Relaxed structures from a DFT study of Ru(CO)2 adsorbed on Ru(0001)

They can include metastable forms and reference structures, such as a clean host or a free molecule. Learned potentials proposed many of the starting structures, and made any amorphous part.

A slab (C2O2Ru65), relaxed in rev-vdW-DF2 with the first 32 atoms held:
69
Lattice="10.8425 0 0 -5.4212 9.3898 0 0 0 25" pbc="T T F"
Ru 0 1.565 6
Ru 2.711 1.565 6
Ru 5.421 1.565 6
Ru 8.132 1.565 6
Ru -1.355 3.912 6
Ru 1.355 3.912 6
Ru 4.066 3.912 6
Ru 6.777 3.912 6
Ru -2.711 6.26 6
Ru 0 6.26 6
Ru 2.711 6.26 6
Ru 5.421 6.26 6
Ru -4.066 8.607 6
Ru -1.355 8.607 6
Ru 1.355 8.607 6
Ru 4.066 8.607 6
Ru 1.355 0.783 8.138
Ru 4.066 0.783 8.138
Ru 6.777 0.783 8.138
Ru 9.487 0.783 8.138
Ru 0 3.13 8.138
Ru 2.711 3.13 8.138
Ru 5.421 3.13 8.138
Ru 8.132 3.13 8.138
Ru -1.355 5.477 8.138
Ru 1.355 5.477 8.138
Ru 4.066 5.477 8.138
Ru 6.777 5.477 8.138
Ru -2.711 7.825 8.138
Ru 0 7.825 8.138
Ru 2.711 7.825 8.138
Ru 5.421 7.825 8.138
Ru 1.359 8.585 10.247
Ru 0.005 1.561 10.274
Ru 2.724 1.573 10.285
Ru 5.419 1.576 10.253
Ru 8.146 1.575 10.252
Ru -1.345 3.913 10.27
Ru 1.352 3.898 10.276
Ru 4.072 3.905 10.261
Ru 6.774 3.906 10.266
Ru -2.7 6.254 10.268
Ru 0 6.251 10.277
Ru 2.713 6.269 10.281
Ru 5.42 6.257 10.27
Ru -4.062 8.601 10.271
Ru -1.347 8.598 10.277
Ru 4.073 8.604 10.254
Ru 1.354 0.776 12.331
Ru 6.811 0.787 12.329
Ru 9.5 0.788 12.328
Ru -0.019 3.105 12.328
Ru 2.69 3.121 12.328
Ru 8.151 3.131 12.319
Ru -1.378 5.478 12.332
Ru 4.108 5.453 12.322
Ru 6.773 5.459 12.328
Ru -2.711 7.819 12.33
Ru 5.395 7.817 12.326
Ru 4.004 0.762 12.4
Ru 5.417 3.166 12.441
Ru 1.369 5.428 12.367
Ru -0.095 7.791 12.404
Ru 2.73 7.829 12.438
C 5.475 1.605 13.712
C 1.734 6.984 14.124
Ru 1.123 8.773 14.371
O 1.673 5.838 14.571
O 5.536 1.183 14.905

A slab (C2O2Ru65), relaxed in rev-vdW-DF2 with the first 32 atoms held:
69
Lattice="10.8425 0 0 -5.4212 9.3898 0 0 0 25" pbc="T T F"
Ru 0 1.565 6
Ru 2.711 1.565 6
Ru 5.421 1.565 6
Ru 8.132 1.565 6
Ru -1.355 3.912 6
Ru 1.355 3.912 6
Ru 4.066 3.912 6
Ru 6.777 3.912 6
Ru -2.711 6.26 6
Ru 0 6.26 6
Ru 2.711 6.26 6
Ru 5.421 6.26 6
Ru -4.066 8.607 6
Ru -1.355 8.607 6
Ru 1.355 8.607 6
Ru 4.066 8.607 6
Ru 1.355 0.783 8.138
Ru 4.066 0.783 8.138
Ru 6.777 0.783 8.138
Ru 9.487 0.783 8.138
Ru 0 3.13 8.138
Ru 2.711 3.13 8.138
Ru 5.421 3.13 8.138
Ru 8.132 3.13 8.138
Ru -1.355 5.477 8.138
Ru 1.355 5.477 8.138
Ru 4.066 5.477 8.138
Ru 6.777 5.477 8.138
Ru -2.711 7.825 8.138
Ru 0 7.825 8.138
Ru 2.711 7.825 8.138
Ru 5.421 7.825 8.138
Ru 2.709 6.25 10.231
Ru 5.442 6.263 10.248
Ru 0.003 1.562 10.274
Ru 2.726 1.559 10.277
Ru 5.422 1.567 10.276
Ru 8.136 1.562 10.266
Ru -1.349 3.913 10.267
Ru 1.36 3.914 10.275
Ru 4.082 3.894 10.259
Ru 6.775 3.909 10.269
Ru -2.698 6.256 10.272
Ru 0.009 6.254 10.267
Ru -4.061 8.608 10.272
Ru -1.354 8.598 10.281
Ru 1.375 8.592 10.28
Ru 4.064 8.608 10.263
Ru 1.352 0.782 12.33
Ru 4.064 0.75 12.333
Ru 6.755 0.817 12.328
Ru 9.49 0.791 12.327
Ru -0.006 3.133 12.335
Ru 8.115 3.133 12.329
Ru -1.344 5.469 12.333
Ru 4.1 5.512 12.334
Ru 6.782 5.497 12.321
Ru -2.725 7.813 12.329
Ru -0.024 7.834 12.337
Ru 5.441 7.834 12.324
Ru 2.651 3.065 12.392
Ru 5.433 3.119 12.444
Ru 1.274 5.443 12.426
Ru 2.703 7.877 12.44
C 4.062 3.927 13.7
Ru 2.696 6.016 14.317
C 2.32 7.951 14.461
O 3.651 4.197 14.871
O 2.088 8.707 15.348

A slab (C2O2Ru65), relaxed in rev-vdW-DF2 with the first 32 atoms held:
69
Lattice="10.8425 0 0 -5.4212 9.3898 0 0 0 25" pbc="T T F"
Ru 0 1.565 6
Ru 2.711 1.565 6
Ru 5.421 1.565 6
Ru 8.132 1.565 6
Ru -1.355 3.912 6
Ru 1.355 3.912 6
Ru 4.066 3.912 6
Ru 6.777 3.912 6
Ru -2.711 6.26 6
Ru 0 6.26 6
Ru 2.711 6.26 6
Ru 5.421 6.26 6
Ru -4.066 8.607 6
Ru -1.355 8.607 6
Ru 1.355 8.607 6
Ru 4.066 8.607 6
Ru 1.355 0.783 8.138
Ru 4.066 0.783 8.138
Ru 6.777 0.783 8.138
Ru 9.487 0.783 8.138
Ru 0 3.13 8.138
Ru 2.711 3.13 8.138
Ru 5.421 3.13 8.138
Ru 8.132 3.13 8.138
Ru -1.355 5.477 8.138
Ru 1.355 5.477 8.138
Ru 4.066 5.477 8.138
Ru 6.777 5.477 8.138
Ru -2.711 7.825 8.138
Ru 0 7.825 8.138
Ru 2.711 7.825 8.138
Ru 5.421 7.825 8.138
Ru 0.005 1.556 10.264
Ru 2.715 1.557 10.275
Ru 5.427 1.554 10.284
Ru 8.14 1.557 10.275
Ru -1.351 3.913 10.264
Ru 1.361 3.912 10.264
Ru 4.068 3.91 10.267
Ru 6.783 3.913 10.27
Ru 0.006 6.249 10.27
Ru 5.429 6.243 10.255
Ru -2.702 6.264 10.256
Ru 2.716 6.261 10.255
Ru -4.064 8.602 10.263
Ru -1.345 8.609 10.279
Ru 1.358 8.606 10.279
Ru 4.075 8.602 10.264
Ru 1.373 0.803 12.331
Ru 4.061 0.774 12.335
Ru 6.789 0.772 12.332
Ru 9.476 0.801 12.331
Ru 0.002 3.126 12.325
Ru 2.691 3.123 12.328
Ru 5.421 3.124 12.347
Ru 8.147 3.124 12.325
Ru -1.381 5.477 12.33
Ru 1.384 5.477 12.332
Ru -2.678 7.842 12.33
Ru 0.001 7.809 12.328
Ru 2.688 7.841 12.33
Ru 3.968 5.407 12.379
Ru 6.878 5.412 12.375
Ru 5.424 7.898 12.473
Ru 5.425 5.81 14.283
C 5.423 8.064 14.373
C 5.451 4.153 15.18
O 5.422 8.409 15.502
O 5.47 3.163 15.784

A slab (C2O2Ru65), relaxed in rev-vdW-DF2 with the first 32 atoms held:
69
Lattice="10.8425 0 0 -5.4212 9.3898 0 0 0 25" pbc="T T F"
Ru 0 1.565 6
Ru 2.711 1.565 6
Ru 5.421 1.565 6
Ru 8.132 1.565 6
Ru -1.355 3.912 6
Ru 1.355 3.912 6
Ru 4.066 3.912 6
Ru 6.777 3.912 6
Ru -2.711 6.26 6
Ru 0 6.26 6
Ru 2.711 6.26 6
Ru 5.421 6.26 6
Ru -4.066 8.607 6
Ru -1.355 8.607 6
Ru 1.355 8.607 6
Ru 4.066 8.607 6
Ru 1.355 0.783 8.138
Ru 4.066 0.783 8.138
Ru 6.777 0.783 8.138
Ru 9.487 0.783 8.138
Ru 0 3.13 8.138
Ru 2.711 3.13 8.138
Ru 5.421 3.13 8.138
Ru 8.132 3.13 8.138
Ru -1.355 5.477 8.138
Ru 1.355 5.477 8.138
Ru 4.066 5.477 8.138
Ru 6.777 5.477 8.138
Ru -2.711 7.825 8.138
Ru 0 7.825 8.138
Ru 2.711 7.825 8.138
Ru 5.421 7.825 8.138
Ru -1.335 8.613 10.249
Ru 4.061 8.614 10.249
Ru 0.011 1.558 10.276
Ru 2.713 1.559 10.267
Ru 5.434 1.572 10.283
Ru 8.136 1.564 10.277
Ru -1.35 3.906 10.27
Ru 1.361 3.906 10.271
Ru 4.071 3.904 10.269
Ru 6.781 3.913 10.281
Ru -2.707 6.255 10.266
Ru 0.008 6.256 10.264
Ru 2.713 6.258 10.268
Ru 5.432 6.254 10.266
Ru -4.058 8.606 10.277
Ru 1.36 8.601 10.267
Ru 4.09 0.791 12.331
Ru 6.778 0.774 12.333
Ru 9.483 0.783 12.336
Ru 0.008 3.116 12.335
Ru 2.704 3.114 12.333
Ru 5.421 3.143 12.337
Ru 8.137 3.136 12.333
Ru -1.349 5.475 12.328
Ru 1.355 5.469 12.327
Ru 4.059 5.47 12.333
Ru -0.01 7.824 12.329
Ru 2.721 7.825 12.333
Ru 5.298 7.769 12.339
Ru 1.346 0.841 12.371
Ru 6.77 5.504 12.372
Ru -2.595 7.784 12.351
Ru -4.029 8.156 14.29
C 1.745 0.317 15.313
C -3.394 6.91 15.575
O 1.978 1.242 15.969
O -2.956 6.161 16.339
